Relaxed surfaces of Nd2WO6 (I41/acd)

Miller indices refer to the conventional cell with roughly a = 5.7 Å, c = 31.8 Å. A slab's termination, or an adsorbate's site, needn't be the most stable one. Unless it was free, the lattice is the bulk crystal's, which may come from another functional.

A (116) slab (32 Nd, 96 O and 16 W atoms), relaxed in r2SCAN with the first 68 atoms held:
144
Lattice="8.0404 0 0 0 19.9749 0 0 0 28.718" pbc="T T F"
O 3.039 8.181 11.936
O 0.981 18.169 11.936
O 7.011 8.152 11.975
O 5.049 18.14 11.975
O 7.663 1.648 12.076
O 2.387 1.662 12.057
O 1.633 11.65 12.057
O 4.397 11.635 12.076
O 0.993 4.312 12.345
O 3.027 14.3 12.345
Nd 1.005 9.13 12.685
Nd 5.025 9.13 12.685
Nd 3.015 19.117 12.685
Nd 7.035 19.117 12.685
W 1.005 2.566 12.757
W 5.025 2.566 12.757
Nd 3.015 5.991 12.829
Nd 7.035 5.991 12.829
W 3.015 12.554 12.757
W 7.035 12.554 12.757
Nd 1.005 15.978 12.829
Nd 5.025 15.978 12.829
O 5.013 0.821 13.168
O 7.048 10.808 13.168
O 3.643 3.485 13.437
O 0.377 13.473 13.437
O 6.407 3.47 13.457
O 1.029 6.968 13.539
O 5.653 13.458 13.457
O 2.991 16.955 13.539
O 5.001 6.939 13.577
O 7.059 16.926 13.577
O 1.017 0.062 14.169
O 3.003 10.05 14.169
O 1.017 2.643 14.549
O 3.003 12.631 14.549
O 7.059 5.754 15.141
O 5.001 15.742 15.141
O 2.991 5.725 15.179
O 1.029 15.712 15.179
O 0.377 9.208 15.281
O 5.653 9.222 15.261
O 3.643 19.195 15.281
O 6.407 19.21 15.261
O 5.013 1.885 15.55
O 7.048 11.872 15.55
Nd 1.005 6.702 15.889
Nd 5.025 6.702 15.889
Nd 3.015 16.69 15.889
Nd 7.035 16.69 15.889
W 1.005 0.139 15.961
W 5.025 0.139 15.961
Nd 3.015 3.563 16.033
Nd 7.035 3.563 16.033
W 3.015 10.126 15.961
W 7.035 10.126 15.961
Nd 1.005 13.551 16.033
Nd 5.025 13.551 16.033
O 3.027 8.381 16.373
O 0.993 18.368 16.373
O 7.663 1.058 16.642
O 4.397 11.045 16.642
O 2.387 1.043 16.661
O 5.049 4.54 16.743
O 1.633 11.03 16.661
O 7.011 14.528 16.743
O 0.981 4.511 16.782
O 3.039 14.499 16.782
O 1.038 5.669 7.979
O 2.982 15.656 7.979
O 0.989 0.554 8.827
O 5.024 0.605 8.785
O 3.031 10.542 8.827
O 7.036 10.593 8.785
O 4.99 6.613 8.94
O 7.071 16.601 8.94
O 3.607 3.948 9
O 6.375 3.982 8.963
O 0.413 13.935 9
O 5.686 13.97 8.963
Nd 2.992 1.501 9.487
Nd 7.045 1.569 9.481
Nd 1.029 11.488 9.487
Nd 5.016 11.556 9.481
W 4.991 4.908 9.568
W 1.024 5.101 9.61
W 7.07 14.895 9.568
W 2.996 15.088 9.61
Nd 3.092 8.376 9.672
Nd 6.981 8.4 9.668
Nd 0.928 18.363 9.672
Nd 5.079 18.388 9.668
O 0.975 3.28 9.75
O 3.045 13.268 9.75
O 7.669 5.981 10.346
O 0.993 9.244 10.308
O 4.392 15.968 10.346
O 3.027 19.232 10.308
O 2.426 5.957 10.375
O 5.05 9.362 10.363
O 1.594 15.945 10.375
O 7.011 19.35 10.363
O 5.036 2.463 10.978
O 7.025 12.45 10.978
O 5.035 5.103 11.37
O 7.025 15.09 11.37
O 7.025 7.59 17.348
O 5.035 17.578 17.348
O 5.036 0.242 17.74
O 7.025 10.23 17.74
O 1.594 6.736 18.343
O 2.426 16.723 18.343
O 7.011 3.33 18.355
O 3.027 3.449 18.41
O 4.392 6.712 18.372
O 5.05 13.318 18.355
O 0.993 13.436 18.41
O 7.669 16.699 18.372
Nd 0.928 4.317 19.046
O 3.045 9.413 18.968
Nd 3.092 14.305 19.046
O 0.975 19.4 18.968
Nd 5.079 4.293 19.05
W 2.996 7.592 19.108
Nd 6.981 14.28 19.05
W 1.024 17.579 19.108
Nd 7.045 1.137 19.237
Nd 2.992 1.205 19.231
W 7.07 7.785 19.15
Nd 5.016 11.124 19.237
Nd 1.029 11.192 19.231
W 4.991 17.772 19.15
O 0.413 8.745 19.718
O 3.607 18.733 19.718
O 7.071 6.079 19.778
O 5.686 8.71 19.755
O 4.99 16.067 19.778
O 6.375 18.698 19.755
O 5.024 2.1 19.933
O 0.989 2.151 19.891
O 3.031 12.139 19.891
O 7.036 12.087 19.933
O 2.982 7.024 20.739
O 1.038 17.011 20.739

A (112) slab (24 Nd, 72 O and 12 W atoms), relaxed in r2SCAN with the first 36 atoms held:
108
Lattice="8.0404 0 0 0 16.4225 0 0 0 26.5554" pbc="T T F"
O 5.037 2.843 11.658
O 3.003 11.055 11.658
Nd 3.015 6.794 12.008
Nd 7.035 6.794 12.008
Nd 1.005 15.006 12.008
Nd 5.025 15.006 12.008
O 0.993 5.06 12.218
O 7.048 13.272 12.218
O 1.029 7.971 12.28
O 5.001 7.959 12.327
O 3.039 16.171 12.327
O 7.011 16.182 12.28
O 2.387 2.508 12.986
O 7.663 2.502 13.01
O 0.377 10.713 13.01
O 5.653 10.719 12.986
W 1.005 3.614 13.278
W 5.025 3.614 13.278
W 3.015 11.825 13.278
W 7.035 11.825 13.278
O 3.643 4.725 13.546
O 4.397 12.936 13.546
O 6.407 4.719 13.569
O 1.633 12.93 13.569
O 7.059 7.479 14.229
O 0.981 15.69 14.229
O 5.013 2.167 14.338
O 2.991 7.467 14.276
O 3.027 10.378 14.338
O 5.049 15.679 14.276
Nd 3.015 0.433 14.548
Nd 7.035 0.433 14.548
Nd 1.005 8.644 14.548
Nd 5.025 8.644 14.548
O 1.017 4.384 14.898
O 7.023 12.595 14.898
O 1.076 4.62 7.685
O 6.964 12.831 7.685
O 4.974 5.736 8.144
O 3.066 13.947 8.144
O 7.053 0.231 8.32
O 2.98 0.482 8.347
Nd 6.964 7.526 8.308
Nd 3.098 7.594 8.296
O 0.987 8.442 8.32
O 5.06 8.693 8.347
Nd 1.076 15.737 8.308
Nd 4.943 15.805 8.296
O 6.266 3.343 9.187
O 1.775 11.554 9.187
O 3.458 3.522 9.318
O 4.582 11.733 9.318
W 4.951 4.484 9.447
W 1.071 4.678 9.41
W 3.09 12.696 9.447
W 6.97 12.889 9.41
O 7.645 5.683 9.753
O 2.408 5.849 9.813
O 0.395 13.894 9.753
O 5.632 14.06 9.813
O 0.933 3.047 10.195
O 7.107 11.258 10.195
O 1.029 0.2 10.344
O 4.977 0.285 10.306
O 7.011 8.411 10.344
O 3.063 8.496 10.306
Nd 7.044 1.371 10.506
Nd 0.996 9.582 10.506
Nd 2.98 1.435 10.576
Nd 5.061 9.646 10.576
O 5.049 5.45 10.973
O 2.992 13.661 10.973
O 1.029 1.777 15.582
O 7.012 9.989 15.582
Nd 7 5.792 15.98
Nd 3.024 5.856 16.049
Nd 1.04 14.003 15.98
Nd 5.017 14.067 16.049
O 0.957 6.942 16.249
O 5.049 7.027 16.211
O 2.991 15.239 16.211
O 7.083 15.153 16.249
O 4.954 4.181 16.361
O 3.087 12.392 16.361
O 6.428 1.378 16.743
O 1.612 9.59 16.743
O 3.625 1.544 16.802
O 4.415 9.756 16.802
W 5.091 2.549 17.145
W 0.93 2.743 17.108
W 2.949 10.76 17.145
W 7.11 10.954 17.108
O 7.479 3.705 17.238
O 0.562 11.916 17.238
O 2.245 3.884 17.368
O 5.795 12.095 17.368
O 7 6.745 18.208
O 3.033 6.996 18.235
Nd 5.097 7.912 18.247
O 1.04 14.957 18.208
O 5.007 15.207 18.235
Nd 2.944 16.123 18.247
Nd 0.923 7.844 18.259
Nd 7.118 16.056 18.259
O 0.954 1.491 18.412
O 7.087 9.702 18.412
O 5.097 2.607 18.871
O 2.944 10.818 18.871

A (114) slab (24 Nd, 72 O and 12 W atoms), relaxed in r2SCAN with the first 46 atoms held:
108
Lattice="8.0404 0 0 4.0202 17.8377 0 0 0 27.9896" pbc="T T F"
Nd 5.025 9.544 11.848
Nd 9.045 9.544 11.848
O 5.653 13.94 11.83
O 8.417 13.951 11.808
O 7.048 11.282 12.022
O 9.033 4.744 12.379
O 2.387 2.085 12.571
O 7.663 2.074 12.593
Nd 3.015 6.482 12.553
Nd 7.035 6.482 12.553
W 1.005 3.1 13.098
W 5.025 3.1 13.098
O 5.001 7.549 13.119
O 9.07 7.571 13.076
O 3.003 10.716 13.143
O 3.003 13.323 13.052
O 5.001 16.489 13.076
O 9.07 16.468 13.119
O 3.643 4.126 13.602
O 6.407 4.115 13.624
Nd 7.035 17.557 13.642
Nd 11.056 17.557 13.642
O 5.013 1.457 13.816
O 7.048 12.757 14.174
Nd 5.025 14.495 14.348
Nd 9.045 14.495 14.348
O 5.653 10.098 14.366
O 8.417 10.087 14.387
O 1.017 3.498 14.847
O 1.017 0.891 14.937
O 2.991 6.643 14.913
O 7.059 6.665 14.87
W 3.015 11.113 14.892
W 7.035 11.113 14.892
O 7.011 15.583 14.87
O 11.08 15.562 14.913
Nd 5.025 7.732 15.436
Nd 9.045 7.732 15.436
O 4.397 12.139 15.396
O 9.674 12.128 15.418
O 3.027 9.47 15.61
O 5.013 2.932 15.968
Nd 3.015 4.67 16.142
Nd 7.035 4.67 16.142
O 3.643 0.262 16.182
O 6.407 0.273 16.16
O 9.081 5.166 7.908
O 4.981 6.174 8.584
O 6.365 3.674 9.116
Nd 3.08 8.03 9.149
O 3.549 3.681 9.19
Nd 6.977 8.004 9.16
O 9.035 8.866 9.365
O 5.04 9.064 9.464
O 0.985 0.347 9.579
O 5.021 0.401 9.55
W 4.977 4.674 9.579
W 9.079 4.921 9.613
O 7.023 12.997 9.554
Nd 2.983 1.39 10.089
Nd 7.044 1.462 10.069
O 0.969 3.168 10.07
O 2.44 5.929 10.196
O 7.65 5.893 10.163
O 11.056 14.419 10.39
Nd 4.942 16.222 10.818
Nd 9.106 16.249 10.808
O 4.392 11.82 10.915
O 9.675 11.804 10.887
O 5.039 5.335 11.274
O 3.031 8.483 11.316
O 7.02 8.45 11.346
W 3.006 12.841 11.304
W 7.034 12.935 11.28
O 7.042 17.188 11.287
O 11.031 17.325 11.326
O 5.03 2.689 11.353
O 5.041 5.763 16.644
O 7.03 11.524 16.636
W 5.026 1.278 16.709
W 1.014 1.372 16.685
O 9.029 5.73 16.673
O 7.021 8.879 16.716
O 5.049 14.726 16.664
O 9.039 14.863 16.703
O 2.386 2.41 17.102
O 7.669 2.393 17.075
Nd 6.975 15.802 17.182
Nd 11.139 15.829 17.172
O 5.024 17.632 17.599
O 4.41 8.321 17.826
O 9.621 8.284 17.794
O 3.051 11.045 17.919
Nd 5.016 12.751 17.92
Nd 9.078 12.824 17.901
O 5.038 1.217 18.435
W 2.982 9.292 18.377
W 7.083 9.539 18.41
O 7.04 13.813 18.439
O 11.075 13.867 18.411
O 7.021 5.149 18.526
O 3.025 5.347 18.624
Nd 5.084 6.21 18.829
Nd 8.98 6.184 18.841
O 8.512 10.533 18.8
O 5.695 10.54 18.873
O 7.08 8.039 19.406
O 2.98 9.047 20.082
